Relaxed structures: amorphous SiO2/HfO2 with an oxide layer of 75% Ti and 25% Nd

Each slab has the added oxide between SiO2 below and HfO2 above. Learned potentials melted, quenched and relaxed it. DFT then relaxed only its middle, for up to 12 steps.

A slab (Hf24Nd2O111Si24Ti6), relaxed in r2SCAN:
167
Lattice="10.5 0 0 0 10.5 0 0 0 29" pbc="T T F"
O 2.996 5.014 5.084
O 5.246 6.572 5.425
O 5.366 3.873 5.485
Si 4.455 5.193 5.787
O 0.257 4.085 6.049
O 7.318 8.254 6.02
O 7.016 1.911 6.224
Si 1.819 4.564 6.152
O 10.146 8.079 6.374
Si 5.887 7.631 6.51
O 3.101 0.407 6.605
Si 5.922 2.995 6.745
O 2.465 3.141 6.673
O 1.563 6.036 6.815
O 4.772 8.794 6.763
Si 8.675 8.676 6.857
O 8.685 10.321 6.906
O 2.119 8.527 7.191
Si 8.118 1.306 7.258
Si 0.922 7.451 7.254
Si 3.418 9.474 7.338
Si 3.167 1.871 7.353
O 9.255 2.443 7.369
O 4.248 5.209 7.445
O 4.739 2.2 7.501
Si 10.026 3.853 7.502
O 6.521 4.073 7.836
O 9.201 5.213 7.902
O 6.17 6.789 7.883
O 8.483 7.932 8.283
Si 5.619 5.339 8.355
O 7.323 1.287 8.672
O 0.644 3.569 8.656
O 0.328 7.123 8.748
O 2.486 1.594 8.809
Si 9.276 6.598 8.801
O 3.622 9.763 8.941
Si 2.933 0.413 9.839
O 5.126 5.259 9.867
Si 7.771 1.152 10.195
Si 1.09 3.788 10.228
O 8.602 6.354 10.281
O 8.835 10.435 10.336
O 8.562 2.561 10.4
O 2.613 4.4 10.355
O 1.627 10.193 10.423
O 0.093 4.866 10.945
Si 3.857 5.276 10.884
O 3.938 0.864 11.041
O 6.522 0.805 11.169
O 0.912 2.476 11.181
O 3.464 6.805 11.243
Ti 8.852 4.031 11.341
O 4.95 9.026 11.576
Si 5.186 0.125 11.805
O 7.127 4.262 11.805
Ti 8.06 7.2 11.894
Si 9.166 9.991 11.868
O 10.466 9.015 11.964
Si 1.399 9.796 11.968
O 6.355 6.675 12.093
O 4.519 4.674 12.258
Si 3.885 8.008 12.277
O 7.988 8.97 12.308
Si 0.245 1.93 12.642
Si 6.052 5.142 12.578
O 2.513 8.821 12.559
O 9.396 0.886 12.654
O 1.297 0.637 12.812
O 9.573 3.295 12.793
O 8.955 6.256 13.151
O 5.225 0.262 13.428
Nd 0.518 5.124 13.662
O 4.293 7.484 13.751
O 1.003 2.763 13.961
O 5.904 2.606 14.152
O 6.249 5.102 14.174
Si 5.983 1.077 14.626
O 2.206 6.08 14.745
O 7.453 0.518 14.993
O 2.562 0.854 15.008
O 7.097 8.189 14.983
O 3.223 3.384 15.118
Ti 4.993 3.898 15.099
Si 1.999 2.327 15.193
Nd 7.945 6.195 15.366
Ti 3.52 7.042 15.362
O 10.013 5.054 15.716
Ti 7.935 9.418 15.833
O 2.15 8.477 15.936
O 9.582 8.525 15.94
O 4.611 5.607 16.043
O 5.113 0.952 16.052
Hf 3.405 10.091 16.216
O 4.679 8.509 16.327
O 1.093 2.417 16.584
O 5.799 3.486 16.674
Hf 0.601 8.729 17.213
O 7.158 9.325 17.531
O 1.799 10.477 17.512
O 8.625 6.286 17.64
Hf 10.198 5.099 17.681
O 0.82 6.801 17.79
O 9.7 10.463 17.812
O 3.626 3.258 17.907
Ti 0.136 1.549 17.953
Hf 5.203 1.876 18.009
O 9.468 3.096 17.984
Hf 4.861 5.007 18.019
O 3.626 6.796 18.01
O 4.287 10.365 18.127
Hf 5.238 8.353 18.292
O 6.176 6.505 18.404
O 6.91 1.287 18.829
O 6.15 3.695 19.047
O 1.246 4.802 19.163
O 1.436 8.669 19.268
Hf 8.078 10.117 19.282
O 1.319 1.615 19.384
Hf 2.244 6.759 19.373
Hf 7.895 6.9 19.445
Hf 2.673 10.291 19.428
Hf 8.001 3.067 19.45
Hf 2.513 3.292 19.524
O 8.886 4.99 19.843
O 9.204 8.415 19.801
O 6.665 8.619 19.782
O 9.152 1.403 19.943
O 3.937 1.594 19.884
O 3.776 5.006 19.889
O 3.879 8.546 19.901
O 2.701 3.228 21.545
O 7.951 3.227 21.537
O 2.713 6.738 21.542
O 7.964 6.738 21.532
O 2.7 10.25 21.547
O 7.951 10.25 21.536
O 5.23 3.233 21.741
O 10.481 3.233 21.743
O 5.24 6.737 21.73
O 10.491 6.737 21.733
O 5.229 10.24 21.741
O 10.481 10.24 21.742
Hf 4.112 1.487 22.033
Hf 9.364 1.486 22.026
Hf 4.125 4.986 22.024
Hf 9.377 4.985 22.019
Hf 4.124 8.488 22.026
Hf 9.377 8.487 22.017
Hf 1.456 3.233 23.132
Hf 6.708 3.233 23.125
Hf 1.462 6.735 23.126
Hf 6.714 6.736 23.117
Hf 1.454 10.238 23.133
Hf 6.707 10.239 23.125
O 2.75 1.489 23.514
O 8.001 1.488 23.505
O 2.759 4.986 23.496
O 5.569 4.991 23.546
O 8.009 4.985 23.488
O 0.317 8.483 23.549
O 2.758 8.489 23.498
O 5.57 8.484 23.547
O 8.009 8.49 23.486
O 0.307 1.486 23.556
O 5.559 1.488 23.554
O 0.318 4.989 23.55

A slab (Hf24Nd2O111Si24Ti6), relaxed in r2SCAN:
167
Lattice="10.5 0 0 0 10.5 0 0 0 29" pbc="T T F"
O 10.183 8.895 5.219
O 0.717 1.18 5.442
O 9.416 6.224 5.49
O 10.373 3.712 5.568
O 7.665 4.291 5.84
O 4.187 0.811 5.937
Si 0.645 10.102 5.914
O 5.076 3.48 5.982
Si 9.2 7.764 5.985
O 7.568 8.087 6.039
O 2.51 2.918 6.119
Si 9.216 4.729 6.144
O 2.205 9.547 6.07
Si 0.905 2.618 6.245
O 4.89 8.663 6.392
Si 3.995 2.358 6.511
O 5.842 6.102 6.549
Si 6.223 4.49 6.587
Si 3.746 9.859 6.61
Si 6.169 7.696 6.848
O 10.27 10.38 7.247
O 9.73 7.758 7.52
O 9.373 4.705 7.774
O 0.59 2.769 7.865
O 4.166 2.169 8.131
O 6.368 3.982 8.115
O 3.679 10.112 8.23
Si 9.988 9.17 8.261
O 6.127 0.39 8.412
O 6.428 7.874 8.471
Si 10.389 3.931 8.787
Si 4.596 0.791 8.893
O 0.977 9.071 8.881
O 8.571 9.499 8.938
O 1.161 4.889 9.12
O 8.215 1.671 9.3
Si 7.503 0.207 9.355
Si 6.085 4.364 9.641
O 5.509 5.854 9.813
O 2.507 7.106 9.965
Si 6.138 7.332 9.957
O 9.938 3.379 10.213
Si 1.265 8.168 10.222
O 5.003 3.426 10.34
O 7.516 4.085 10.315
Si 1.487 5.852 10.348
Si 8.465 2.804 10.442
O 4.304 0.932 10.462
O 0.22 6.912 10.541
O 5.182 8.372 10.759
O 7.117 0.038 10.961
O 7.429 7.125 10.957
Si 4.551 2.274 11.345
O 1.275 9.038 11.591
O 1.922 5.031 11.657
O 8.332 2.143 11.903
O 3.22 2.756 12.079
Si 7.144 1.077 12.235
Si 4.824 8.392 12.346
O 5.748 1.908 12.382
Si 7.24 6.572 12.472
O 3.326 7.878 12.567
Si 2.799 4.201 12.73
O 6.92 4.97 12.672
Si 1.921 8.572 13.021
O 5.846 7.301 13.066
O 4.943 9.831 13.086
O 4.132 5.017 13.17
O 8.437 6.672 13.525
O 7.442 0.55 13.722
O 2.237 9.943 13.857
O 2.011 3.853 14.086
O 1.249 7.544 14.059
Ti 7.792 4.747 14.289
O 9.364 9.315 14.319
Ti 3.822 0.051 14.388
Ti 4.855 5.841 14.636
Si 8.685 0.146 14.766
O 3.86 1.877 14.814
O 9.732 1.407 14.908
O 9.567 4.747 14.949
O 7.715 3.106 15.153
O 3.899 7.19 15.201
O 6.602 5.638 15.31
Nd 9.715 7.387 15.345
Ti 2.816 3.224 15.646
Ti 9.699 3.05 15.695
Nd 6.05 1.684 15.912
O 4.144 4.521 15.904
Ti 2.196 7.588 15.957
O 4.438 10.057 15.969
O 7.765 0.042 16.126
O 1.058 9.001 16.232
O 1.005 3.358 16.345
O 1.094 6.28 16.45
O 3.258 2.737 17.486
O 9.262 3.262 17.534
O 3.019 8.043 17.623
O 6.165 3.208 17.732
O 9.363 8.495 17.671
O 9.368 5.804 17.841
O 5.996 0.601 17.944
Hf 0.676 4.735 17.909
O 6.114 8.579 17.861
O 2.512 0.234 18.006
O 9.624 0.55 17.966
O 6.067 5.739 18.01
Hf 0.696 9.77 18.038
Hf 4.346 9.674 18.117
Hf 7.786 9.797 18.141
Hf 4.413 4.449 18.169
O 2.603 5.336 18.185
Hf 7.73 4.558 18.284
O 0.884 3.072 19.161
Hf 2.618 1.819 19.31
Hf 9.641 1.943 19.393
Hf 2.625 7.034 19.395
Hf 6.056 7.238 19.422
Hf 9.526 7.22 19.374
O 0.867 8.296 19.381
Hf 6.072 1.942 19.464
O 4.358 3.105 19.69
O 7.861 3.123 19.682
O 4.295 8.338 19.694
O 7.838 8.358 19.688
O 4.334 0.552 19.818
O 7.809 0.58 19.812
O 0.706 5.82 19.782
O 0.814 0.628 19.879
O 4.363 5.819 19.86
O 7.836 5.827 19.878
O 2.574 1.725 21.517
O 6.073 1.722 21.517
O 9.58 1.727 21.518
O 2.572 6.974 21.515
O 6.077 6.971 21.513
O 9.584 6.977 21.516
O 2.571 4.447 21.713
O 6.073 4.445 21.71
O 9.574 4.448 21.71
O 2.575 9.698 21.716
O 6.074 9.695 21.71
O 9.576 9.697 21.715
Hf 0.825 0.313 22.003
Hf 4.324 0.311 22.002
Hf 7.823 0.309 22.002
Hf 0.823 5.564 21.999
Hf 4.321 5.559 21.995
Hf 7.822 5.56 21.997
Hf 2.57 2.974 23.102
Hf 6.071 2.973 23.102
Hf 9.574 2.976 23.102
Hf 2.575 8.223 23.102
Hf 6.074 8.221 23.1
Hf 9.577 8.225 23.104
O 0.824 1.683 23.475
O 4.322 1.678 23.475
O 7.82 1.678 23.473
O 0.82 4.125 23.528
O 4.322 4.119 23.523
O 7.822 4.12 23.524
O 0.824 6.931 23.476
O 4.325 6.926 23.468
O 7.825 6.928 23.469
O 0.826 9.373 23.532
O 4.326 9.368 23.527
O 7.822 9.37 23.527

A slab (Hf24Nd2O111Si24Ti6), relaxed in r2SCAN:
167
Lattice="10.5 0 0 0 10.5 0 0 0 29" pbc="T T F"
O 1.71 0.561 5.26
O 2.025 3.406 5.387
O 2.77 6.049 5.649
O 9.518 6.581 5.639
O 8.828 3.955 5.698
O 10.242 9.147 5.733
O 4.935 7.755 5.763
O 2.35 8.626 5.767
Si 1.447 2 5.981
O 10.325 1.927 6.103
Si 1.227 9.735 6.103
O 7.623 1.511 6.208
Si 3.375 7.465 6.218
O 7.717 8.217 6.314
Si 2.111 4.739 6.363
Si 9.323 7.994 6.422
Si 8.882 2.516 6.475
Si 9.522 5.212 6.482
Si 6.15 8.318 6.734
O 5.924 9.937 6.826
O 0.576 4.932 6.862
Si 6.875 0.625 7.374
O 2.175 1.933 7.438
O 3.033 4.495 7.659
O 1.116 10.161 7.692
O 8.635 5.38 7.85
O 3.365 7.484 7.843
O 9.944 7.774 7.928
O 8.842 2.826 8.073
O 5.944 7.46 8.114
O 8.086 10.448 8.219
O 5.98 1.523 8.366
Si 1.67 0.915 8.59
Si 8.258 4.146 8.825
Si 4.543 7.228 8.933
O 6.67 3.954 9.048
Si 3.19 4.51 9.253
O 3.076 0.492 9.438
Si 5.672 2.695 9.425
Si 9.963 7.905 9.498
O 4.149 3.213 9.566
O 4.157 5.773 9.572
Si 7.884 10.095 9.809
O 1.682 4.516 9.937
O 0.954 1.266 10.033
O 8.639 8.678 9.987
O 9.306 4.164 10.096
O 10.296 6.449 10.05
O 0.659 8.8 10.103
O 6.298 10.02 10.197
O 4.589 8.141 10.262
Si 0.183 4.955 10.515
O 8.408 0.874 10.676
Si 2.353 0.758 10.887
O 6.139 2.325 10.969
Si 5.564 8.991 11.262
O 6.881 5.738 11.446
Si 0.943 8.891 11.673
O 2.264 9.825 11.719
Si 7.42 1.52 11.801
O 6.939 8.273 11.781
O 2.881 1.794 11.985
O 0.28 4.999 12.142
Ti 6.306 4.177 12.162
O 1.129 7.458 12.421
O 7.914 2.922 12.488
Si 7.391 6.904 12.469
O 4.572 4.329 12.595
O 4.785 9.377 12.602
O 10.375 9.67 12.597
O 9.002 6.877 12.652
O 6.975 0.503 12.894
Si 0.018 6.359 13.011
O 6.867 4.698 13.769
Ti 2.773 1.946 13.851
O 6.665 7.143 13.925
O 3.372 6.58 14.148
O 1.587 0.495 14.205
Ti 3.713 4.879 14.15
Nd 3.27 8.853 14.225
Si 0.256 10.025 14.159
O 2.354 3.644 14.263
Ti 8.208 3.405 14.427
Nd 7.116 9.501 14.547
O 0.131 6.156 14.598
O 9.381 0.105 14.682
O 4.307 1.698 14.711
O 9.767 2.718 14.776
O 0.714 8.724 15.03
O 7.269 2.197 15.396
O 4.977 4.593 15.532
Hf 6.58 5.928 15.555
O 8.533 7.716 15.614
O 5.142 8.809 15.69
O 8.133 4.771 15.817
Ti 10.133 7.3 16.011
Hf 9.127 1.416 16.224
Hf 5.233 2.574 16.438
O 2.842 9.83 16.584
O 7.934 10.277 16.698
Ti 4.196 8.759 17.295
O 3.623 7.077 17.366
O 3.594 2.326 17.45
O 9.373 3.011 17.491
O 6.799 6.355 17.501
O 10.493 0.805 17.573
O 9.738 6.117 17.56
O 6.395 3.771 17.717
O 6.144 1.298 17.783
O 0.291 8.404 17.834
Hf 8.233 4.611 17.985
Hf 1.453 9.996 18.04
Hf 7.213 10.176 18.477
O 5.654 8.849 18.555
O 2.929 8.917 19.018
Hf 9.874 7.232 19.244
O 8.203 8.485 19.19
Hf 10.108 2.187 19.276
O 1.237 3.244 19.344
Hf 2.983 6.995 19.321
Hf 6.551 7.17 19.304
Hf 3.12 2.422 19.407
Hf 6.241 2.563 19.477
O 8.233 3.375 19.621
O 1.304 0.656 19.741
O 8.24 5.978 19.74
O 8.226 0.791 19.751
O 4.603 3.636 19.759
O 1.172 6.31 19.767
O 4.784 6.318 19.836
O 4.737 1.032 19.881
O 2.985 2.014 21.466
O 6.485 2.021 21.471
O 9.979 2.018 21.46
O 2.994 7.263 21.461
O 6.5 7.269 21.465
O 9.984 7.264 21.456
O 9.987 9.99 21.65
O 2.99 4.735 21.661
O 6.489 4.742 21.668
O 9.989 4.736 21.657
O 2.992 9.987 21.653
O 6.49 9.991 21.66
Hf 1.238 0.603 21.939
Hf 8.238 0.61 21.945
Hf 1.239 5.849 21.943
Hf 8.242 5.857 21.947
Hf 4.74 0.606 21.951
Hf 4.74 5.854 21.95
Hf 9.986 3.265 23.049
Hf 2.991 8.517 23.044
Hf 6.495 8.519 23.049
Hf 9.99 8.518 23.039
Hf 2.986 3.264 23.053
Hf 6.487 3.271 23.057
O 1.23 1.969 23.414
O 4.733 1.972 23.427
O 8.238 1.976 23.423
O 1.24 7.221 23.409
O 4.745 7.222 23.42
O 8.25 7.225 23.422
O 1.237 4.412 23.477
O 4.734 4.415 23.482
O 8.239 4.42 23.478
O 1.241 9.663 23.464
O 4.74 9.663 23.474
O 8.243 9.669 23.471

A slab (Hf24Nd2O111Si24Ti6), relaxed in r2SCAN:
167
Lattice="10.5 0 0 0 10.5 0 0 0 29" pbc="T T F"
O 8.546 9.016 5.293
O 9.991 1.163 5.49
O 8.214 6.169 5.523
O 1.482 3.083 5.918
O 9.409 3.753 5.936
Si 9.007 10.452 6.045
O 6.736 4.058 6.119
Si 7.879 7.685 6.056
O 2.165 5.665 6.202
O 6.249 7.796 6.212
O 7.59 0.715 6.261
Si 10.462 2.546 6.279
Si 8.198 4.75 6.366
O 4.088 3.887 6.539
O 3.49 7.952 6.505
Si 2.477 4.132 6.686
O 5.176 10.099 6.728
Si 4.969 8.501 6.95
Si 2.273 7.023 7.1
O 0.841 7.789 7.149
Si 5.566 3.624 7.167
Si 6.334 0.602 7.28
O 9.816 9.944 7.37
O 5.664 2.043 7.48
O 8.616 7.689 7.494
O 10.492 2.224 7.862
Si 10.016 8.405 7.87
O 8.33 4.993 7.982
O 2.137 4.033 8.271
O 4.992 8.235 8.539
O 6.987 0.029 8.645
O 5.89 4.426 8.566
O 2.608 6.528 8.625
Si 7.31 4.896 9.246
Si 0.066 1.744 9.38
Si 2.039 5.187 9.384
O 10.369 8.414 9.388
O 1.248 0.687 9.536
O 9.145 1.101 9.7
O 0.47 5.347 9.814
Si 7.811 0.316 9.996
Si 4.26 8.833 9.951
O 2.656 9.182 10.014
O 8.47 3.996 10.081
O 4.971 10.254 10.212
O 0.287 2.897 10.505
Si 9.982 4.293 10.603
O 3.001 4.697 10.579
O 6.837 5.693 10.59
O 8.22 9.405 10.675
Si 9.681 8.74 10.783
Si 1.674 10.247 10.782
O 6.948 1.183 11.042
O 4.488 2.242 11.225
Si 5.389 0.892 11.284
O 9.458 7.279 11.344
O 4.397 7.92 11.308
O 0.3 9.659 11.49
O 2.272 0.719 11.937
Si 3.471 4.92 12.101
O 9.854 4.857 12.135
Si 6.585 5.314 12.187
O 4.988 5.463 12.267
O 2.663 6.243 12.565
Si 9.318 6.319 12.589
Si 3.5 7.652 12.658
O 4.94 0.446 12.781
Ti 3.537 1.683 12.756
O 2.249 8.679 12.91
O 7.699 6.286 12.959
O 3.178 3.664 13.11
O 6.728 3.948 13.101
O 10.09 7.018 13.816
O 4.347 7.679 14.048
Ti 1.125 8.306 14.323
O 3.454 1.493 14.706
Si 7.007 3.985 14.734
O 8.625 4.275 14.803
O 10.284 9.439 15.019
O 9.004 1.595 15.21
O 1.874 6.961 15.191
O 6.563 5.442 15.424
Nd 3.022 3.708 15.542
O 6.353 2.805 15.612
Ti 9.879 3.237 15.742
Nd 8.713 6.644 15.673
Ti 3.649 7.622 15.743
O 2.339 9.264 15.667
O 1.054 2.474 15.911
Ti 9.052 10.435 15.856
Ti 3.567 0.161 15.962
O 7.794 9.04 15.98
O 4.901 9.457 15.98
O 3.922 5.787 16.051
O 0.104 5.087 16.166
O 4.494 1.095 17.303
Hf 5.667 5.585 17.278
O 4.592 3.77 17.401
O 4.905 7.516 17.391
O 10.068 0.257 17.482
O 9.546 3.103 17.505
O 10.176 7.542 17.507
Hf 6.394 9.028 17.501
O 7.287 0.515 17.634
O 2.159 0.4 17.701
Hf 6.159 2.315 17.706
O 7.366 7.109 17.655
O 2.301 7.529 17.726
O 1.979 3.938 17.813
Hf 1.016 5.839 17.78
O 7.106 4.14 17.88
Hf 0.888 2.087 18.043
Hf 0.953 9.16 18.067
O 10.001 5.508 19.022
O 4.79 9.357 19.042
Hf 8.748 0.425 19.202
Hf 3.701 0.572 19.196
Hf 8.616 3.948 19.227
Hf 3.56 3.966 19.213
O 4.738 5.689 19.18
Hf 8.771 7.345 19.189
Hf 3.702 7.509 19.207
O 4.844 2.275 19.443
O 10.086 1.955 19.55
O 7.499 9.089 19.453
O 10.037 9.166 19.467
O 2.271 2.176 19.628
O 7.502 2.164 19.594
O 2.246 5.745 19.629
O 2.264 9.184 19.665
O 7.643 5.706 19.804
O 3.412 0.425 21.312
O 8.664 0.427 21.32
O 3.411 3.929 21.314
O 8.661 3.93 21.32
O 3.413 7.427 21.312
O 8.663 7.426 21.319
O 0.884 0.432 21.511
O 6.136 0.434 21.511
O 0.883 3.931 21.509
O 6.135 3.933 21.512
O 0.885 7.431 21.511
O 6.137 7.433 21.513
Hf 1.998 2.183 21.796
Hf 7.25 2.183 21.803
Hf 1.999 5.681 21.797
Hf 7.251 5.682 21.805
Hf 2 9.181 21.797
Hf 7.252 9.182 21.804
Hf 4.663 0.43 22.897
Hf 9.916 0.431 22.904
Hf 4.663 3.931 22.898
Hf 9.916 3.931 22.903
Hf 4.663 7.431 22.898
Hf 9.916 7.431 22.903
O 0.562 2.182 23.325
O 3.369 2.18 23.267
O 5.81 2.182 23.325
O 8.62 2.183 23.276
O 0.563 5.68 23.323
O 3.37 5.683 23.268
O 5.81 5.681 23.326
O 8.621 5.683 23.279
O 0.562 9.182 23.323
O 3.37 9.179 23.27
O 5.81 9.184 23.325
O 8.622 9.179 23.277

A slab (Hf24Nd2O111Si24Ti6), relaxed in r2SCAN:
167
Lattice="10.5 0 0 0 10.5 0 0 0 29" pbc="T T F"
O 1.194 2.421 5.151
O 9.444 0.815 5.51
O 1.853 4.984 5.533
O 3.773 2.955 5.576
O 1.628 7.661 5.628
O 5.391 8.342 5.784
O 7.312 9.922 5.809
O 5.031 0.62 5.924
Si 2.246 3.444 5.868
O 3.962 6.274 5.854
O 1.341 10.381 5.929
Si 0.433 1.247 5.972
O 9.752 8.802 6.099
Si 2.404 6.354 6.223
O 6.418 5.698 6.355
Si 0.856 8.887 6.367
Si 5.823 9.786 6.398
Si 8.786 10.09 6.362
Si 4.861 2.137 6.483
O 6.269 3.005 6.495
Si 5.295 6.881 6.498
Si 6.443 4.4 7.347
O 0.125 1.775 7.476
O 2.088 3.343 7.467
O 2.34 6.485 7.852
O 4.353 1.982 8.034
O 1.108 8.76 7.964
O 5.719 9.681 8.027
O 8.699 10.322 7.977
O 5.27 7.155 8.1
O 5.158 4.375 8.343
O 7.704 4.504 8.378
Si 0.986 2.712 8.456
Si 1.553 7.498 8.866
Si 5.941 8.342 8.955
O 0.121 3.906 9.103
Si 4.599 3.08 9.193
O 0.307 6.578 9.307
O 7.562 8.409 9.251
Si 8.461 9.762 9.47
O 1.338 1.666 9.624
O 3.31 3.651 9.976
Si 7.78 4.683 10.032
Si 0.131 5.187 10.081
O 7.621 0.451 10.225
O 1.964 8.286 10.217
O 5.517 2.256 10.26
O 9.843 9.358 10.262
O 5.386 8.026 10.461
O 7.829 3.162 10.569
O 6.613 5.65 10.633
O 9.141 5.303 10.651
Si 6.987 1.823 10.841
Si 0.74 9.034 11.058
Si 0.958 1.483 11.179
O 1.346 4.972 11.15
Si 2.55 3.895 11.382
Si 6.16 6.985 11.504
O 1.337 10.464 11.572
O 9.947 1.709 11.719
O 1.955 2.507 11.924
O 6.9 1.595 12.449
O 7.287 7.714 12.362
O 0.601 8.106 12.374
O 3.591 4.365 12.492
O 5.085 6.47 12.638
O 3.077 9.403 13.313
Ti 9.547 1.309 13.501
Si 4.04 5.567 13.456
Ti 1.977 8.062 13.602
Ti 5.668 1.279 13.834
O 3.798 1.601 13.921
O 2.77 6.447 13.906
O 0.774 1.706 14.107
O 9.529 10.086 14.092
O 6.081 10.237 14.416
Hf 2.264 0.337 14.522
Nd 7.256 8.278 14.502
O 8.947 2.458 14.762
O 4.617 4.857 14.829
O 1.387 8.957 15.081
O 5.804 2.479 15.226
O 7.53 5.896 15.515
Ti 3.875 2.683 15.679
O 5.339 7.571 15.658
O 9.49 7.597 15.696
O 2.168 3.55 15.91
Ti 10.074 9.509 15.882
Hf 0.193 2.704 15.972
O 9.796 4.72 16.109
O 3.197 0.95 16.219
Si 8.985 6.133 16.201
O 0.689 0.569 16.256
Ti 5.152 5.995 16.253
O 8.506 10.161 16.402
Nd 7.504 3.522 16.488
O 9.317 2.298 17.419
O 4.222 3.026 17.417
O 3.66 5.91 17.507
O 6.142 5.287 17.658
O 0.684 9.029 17.784
Hf 2.078 0.315 17.925
O 6.585 2.001 17.923
O 8.721 6.28 17.889
O 3.259 9.187 17.886
O 5.99 9.473 17.864
O 1.285 2.368 17.964
O 1.178 5.734 17.984
Hf 7.512 0.237 18.112
Hf 2.452 4.088 18.079
Hf 2.408 7.441 18.314
O 8.39 8.831 18.523
Si 8.061 7.344 18.985
O 3.771 0.801 19.149
Hf 4.785 9.477 19.337
O 9.098 0.535 19.45
Hf 5.205 2.34 19.356
Hf 10.187 2.308 19.352
Hf 5.139 5.602 19.404
O 9.152 3.982 19.481
Hf 10.308 5.543 19.501
Hf 10.178 9.233 19.543
O 3.811 4.066 19.572
O 4.013 7.439 19.562
O 6.649 7.161 19.724
O 1.112 0.336 19.778
O 6.286 0.457 19.934
O 1.186 3.971 19.877
O 1.235 7.546 19.915
O 6.327 3.967 19.958
O 9.242 7.264 20.09
O 0.03 2.19 21.549
O 0.029 5.692 21.548
O 5.279 5.692 21.549
O 0.029 9.192 21.547
O 5.279 9.19 21.548
O 5.28 2.189 21.551
O 2.558 2.183 21.745
O 7.808 2.184 21.746
O 2.558 5.682 21.745
O 7.808 5.682 21.747
O 2.558 9.183 21.745
O 7.808 9.183 21.744
Hf 1.444 0.433 22.034
Hf 6.695 0.433 22.033
Hf 1.445 3.933 22.033
Hf 6.695 3.935 22.034
Hf 1.446 7.433 22.031
Hf 6.695 7.433 22.033
Hf 4.031 2.182 23.135
Hf 9.282 2.184 23.135
Hf 4.03 5.683 23.134
Hf 9.281 5.683 23.133
Hf 4.031 9.182 23.133
Hf 9.281 9.183 23.134
O 0.076 0.438 23.507
O 5.326 0.435 23.505
O 0.076 3.938 23.503
O 5.326 3.937 23.506
O 0.077 7.438 23.504
O 5.326 7.438 23.506
O 2.886 0.432 23.559
O 8.136 0.433 23.558
O 2.885 3.932 23.56
O 8.136 3.933 23.562
O 2.885 7.432 23.557
O 8.136 7.433 23.559
